Relaxed surfaces of Li3Au2Ge2 (R-3m)

Miller indices refer to the conventional cell with roughly a = 4.5 Å, c = 20.2 Å. A slab's termination, or an adsorbate's site, needn't be the most stable one. Unless it was free, the lattice is the bulk crystal's, which may come from another functional.

A (0001) slab (4 Au, 4 Ge and 6 Li atoms), relaxed in RPBE:
14
Lattice="4.4987 0 0 -2.2493 3.896 0 0 0 26.5866" pbc="T T F"
Li 0 0 7.252
Au 2.249 1.299 8.388
Ge 0 2.597 8.39
Li 0 0 9.908
Au 0 2.597 11.221
Ge 2.249 1.299 11.465
Li 0 0 12.635
Li 0 2.597 13.951
Ge 2.249 1.299 15.122
Au 0 0 15.366
Li 0 2.597 16.679
Ge 0 0 18.196
Au 2.249 1.299 18.199
Li 0 2.597 19.335

A (0001) slab with N added as an adsorbate (12 Au, 12 Ge, 18 Li and 1 N atoms), relaxed in RPBE with the first 30 atoms held:
43
Lattice="0 7.792 0 -6.748 3.896 0 0 0 26.5866" pbc="T T F"
Li 0 0 6.002
Li -2.249 3.896 6.002
Li -4.499 7.792 6.002
Au -2.249 1.299 7.138
Ge -4.499 2.597 7.14
Ge 0 2.597 7.14
Au -4.499 5.195 7.138
Au 0 5.195 7.138
Ge -2.249 6.493 7.14
Li 0 0 8.658
Li -2.249 3.896 8.658
Li -4.499 7.792 8.658
Au -4.499 2.597 9.971
Au 0 2.597 9.971
Au -2.249 6.493 9.971
Ge -2.249 1.299 10.215
Ge -4.499 5.195 10.215
Ge 0 5.195 10.215
Li 0 0 11.385
Li -2.249 3.896 11.385
Li -4.499 7.792 11.385
Li -4.499 2.597 12.701
Li 0 2.597 12.701
Li -2.249 6.493 12.701
Ge -2.249 1.299 13.872
Ge -4.499 5.195 13.872
Ge 0 5.195 13.872
Au 0 0 14.116
Au -2.249 3.896 14.116
Au -4.499 7.792 14.116
Li 0 2.619 15.436
Li -2.149 6.51 15.594
Li -4.6 10.406 15.594
Au -2.298 1.369 16.584
Au -4.45 5.265 16.584
Au 0 5.073 16.806
Ge -2.288 3.91 17.11
Ge -4.46 7.806 17.11
Ge 0 7.666 17.419
Li 0 2.527 18.32
N 0 0.655 19.064
Li -4.832 4.486 19.102
Li -1.916 8.382 19.102

A (0001) slab with N added as an adsorbate (12 Au, 12 Ge, 18 Li and 1 N atoms), relaxed in RPBE with the first 30 atoms held:
43
Lattice="0 7.792 0 -6.748 3.896 0 0 0 26.5866" pbc="T T F"
Li 0 0 6.002
Li -2.249 3.896 6.002
Li -4.499 7.792 6.002
Au -2.249 1.299 7.138
Ge -4.499 2.597 7.14
Ge 0 2.597 7.14
Au -4.499 5.195 7.138
Au 0 5.195 7.138
Ge -2.249 6.493 7.14
Li 0 0 8.658
Li -2.249 3.896 8.658
Li -4.499 7.792 8.658
Au -4.499 2.597 9.971
Au 0 2.597 9.971
Au -2.249 6.493 9.971
Ge -2.249 1.299 10.215
Ge -4.499 5.195 10.215
Ge 0 5.195 10.215
Li 0 0 11.385
Li -2.249 3.896 11.385
Li -4.499 7.792 11.385
Li -4.499 2.597 12.701
Li 0 2.597 12.701
Li -2.249 6.493 12.701
Ge -2.249 1.299 13.872
Ge -4.499 5.195 13.872
Ge 0 5.195 13.872
Au 0 0 14.116
Au -2.249 3.896 14.116
Au -4.499 7.792 14.116
Li -4.514 10.381 15.436
Li -0.09 2.517 15.495
Li -2.363 6.456 15.494
Au -0.066 5.157 16.622
Au -4.661 5.149 16.905
Au -2.371 8.973 16.906
Ge -4.565 7.695 16.958
Ge -0.117 7.783 16.958
Ge -2.532 3.733 17.443
Li -4.838 10.194 18.15
Li -0.092 2.914 18.432
Li -2.021 6.255 18.432
N -1.347 4.417 18.62

A (0001) slab (12 Au, 12 Ge and 18 Li atoms), relaxed in RPBE with the first 30 atoms held:
42
Lattice="0 7.792 0 -6.748 3.896 0 0 0 26.5866" pbc="T T F"
Li 0 0 6.002
Li -2.249 3.896 6.002
Li -4.499 7.792 6.002
Au -2.249 1.299 7.138
Ge -4.499 2.597 7.14
Ge 0 2.597 7.14
Au -4.499 5.195 7.138
Au 0 5.195 7.138
Ge -2.249 6.493 7.14
Li 0 0 8.658
Li -2.249 3.896 8.658
Li -4.499 7.792 8.658
Au -4.499 2.597 9.971
Au 0 2.597 9.971
Au -2.249 6.493 9.971
Ge -2.249 1.299 10.215
Ge -4.499 5.195 10.215
Ge 0 5.195 10.215
Li 0 0 11.385
Li -2.249 3.896 11.385
Li -4.499 7.792 11.385
Li -4.499 2.597 12.701
Li 0 2.597 12.701
Li -2.249 6.493 12.701
Ge -2.249 1.299 13.872
Ge -4.499 5.195 13.872
Ge 0 5.195 13.872
Au 0 0 14.116
Au -2.249 3.896 14.116
Au -4.499 7.792 14.116
Li -0.004 2.594 15.44
Li -2.254 6.492 15.44
Li -4.506 10.385 15.442
Ge -2.263 3.888 16.979
Au -4.512 5.187 16.985
Au -0.014 5.187 16.99
Ge -4.513 7.785 16.984
Ge -0.013 7.784 16.984
Au -2.263 9.083 16.986
Li -0.012 2.589 18.108
Li -2.263 6.487 18.108
Li -4.511 10.382 18.111

A (0001) slab with H added as an adsorbate (12 Au, 12 Ge, 1 H and 18 Li atoms), relaxed in RPBE with the first 21 atoms held:
43
Lattice="0 7.792 0 -6.748 3.896 0 0 0 26.5866" pbc="T T F"
Li 0 0 6.002
Li -2.249 3.896 6.002
Li -4.499 7.792 6.002
Au -2.249 1.299 7.138
Ge -4.499 2.597 7.14
Ge 0 2.597 7.14
Au -4.499 5.195 7.138
Au 0 5.195 7.138
Ge -2.249 6.493 7.14
Li 0 0 8.658
Li -2.249 3.896 8.658
Li -4.499 7.792 8.658
Au -4.499 2.597 9.971
Au 0 2.597 9.971
Au -2.249 6.493 9.971
Ge -2.249 1.299 10.215
Ge -4.499 5.195 10.215
Ge 0 5.195 10.215
Li 0 0 11.385
Li -2.249 3.896 11.385
Li -4.499 7.792 11.385
Li -4.465 2.578 12.718
Li 0 2.636 12.718
Li -2.283 6.474 12.718
Ge -2.246 1.297 13.807
Ge -4.502 5.193 13.807
Ge 0 5.198 13.807
Au 0 0 13.965
Au -2.249 3.896 14.15
Au -4.499 7.792 14.15
Li 0 2.492 15.505
Li -4.59 2.65 15.505
Li -2.158 6.546 15.505
Ge -2.249 3.896 16.936
Ge -4.499 7.792 16.936
Au -2.233 1.289 17.067
Au -4.515 5.185 17.067
Au 0 5.214 17.067
Ge 0 0 17.552
Li -4.426 2.556 18.21
Li 0 2.681 18.21
Li -2.322 6.452 18.21
H 0 0 19.197

A (0001) slab with H added as an adsorbate (12 Au, 12 Ge, 1 H and 18 Li atoms), relaxed in RPBE with the first 21 atoms held:
43
Lattice="0 7.792 0 -6.748 3.896 0 0 0 26.5866" pbc="T T F"
Li 0 0 6.002
Li -2.249 3.896 6.002
Li -4.499 7.792 6.002
Au -2.249 1.299 7.138
Ge -4.499 2.597 7.14
Ge 0 2.597 7.14
Au -4.499 5.195 7.138
Au 0 5.195 7.138
Ge -2.249 6.493 7.14
Li 0 0 8.658
Li -2.249 3.896 8.658
Li -4.499 7.792 8.658
Au -4.499 2.597 9.971
Au 0 2.597 9.971
Au -2.249 6.493 9.971
Ge -2.249 1.299 10.215
Ge -4.499 5.195 10.215
Ge 0 5.195 10.215
Li 0 0 11.385
Li -2.249 3.896 11.385
Li -4.499 7.792 11.385
Li -4.532 2.617 12.692
Li -6.727 6.513 12.678
Li -2.256 6.465 12.678
Ge -2.264 1.307 13.439
Ge -4.488 5.193 13.767
Ge -6.741 9.082 13.767
Au -0.033 0.019 14.059
Au -2.232 3.875 14.098
Au -4.472 7.787 14.098
Li -4.334 2.502 15.423
Li -0.013 2.581 15.413
Li -2.242 6.513 15.413
Ge -6.684 3.859 16.879
Ge -2.25 3.892 16.902
Ge -4.496 7.795 16.902
Au -4.482 5.209 17.023
Au -0.004 5.173 17.023
Au -2.339 1.35 17.362
Li -4.557 2.631 18.168
Li -6.714 6.503 18.151
Li -2.241 6.459 18.151
H -1.032 0.596 18.348

A (0001) slab with Cl added as an adsorbate (12 Au, 1 Cl, 12 Ge and 18 Li atoms), relaxed in RPBE with the first 21 atoms held:
43
Lattice="0 7.792 0 -6.748 3.896 0 0 0 26.5866" pbc="T T F"
Li 0 0 6.002
Li -2.249 3.896 6.002
Li -4.499 7.792 6.002
Au -2.249 1.299 7.138
Ge -4.499 2.597 7.14
Ge 0 2.597 7.14
Au -4.499 5.195 7.138
Au 0 5.195 7.138
Ge -2.249 6.493 7.14
Li 0 0 8.658
Li -2.249 3.896 8.658
Li -4.499 7.792 8.658
Au -4.499 2.597 9.971
Au 0 2.597 9.971
Au -2.249 6.493 9.971
Ge -2.249 1.299 10.215
Ge -4.499 5.195 10.215
Ge 0 5.195 10.215
Li 0 0 11.385
Li -2.249 3.896 11.385
Li -4.499 7.792 11.385
Li -4.507 2.602 12.722
Li -0.003 2.59 12.723
Li -2.245 6.5 12.723
Ge -4.495 5.198 13.844
Ge -0.001 5.19 13.844
Ge -2.259 1.304 13.855
Au -0.005 0.003 14.017
Au -2.25 3.899 14.168
Au -4.502 7.791 14.168
Li -4.463 2.577 15.593
Li -0.002 2.636 15.6
Li -2.283 6.476 15.6
Ge -6.745 3.894 16.637
Au -2.261 1.305 16.909
Au -4.482 5.203 16.901
Au 0.001 5.176 16.901
Ge -2.249 3.895 17.095
Ge -4.497 7.792 17.095
Li -5.101 2.945 18.623
Li -6.734 5.765 18.637
Li -1.611 6.845 18.637
Cl -6.728 3.884 20.142
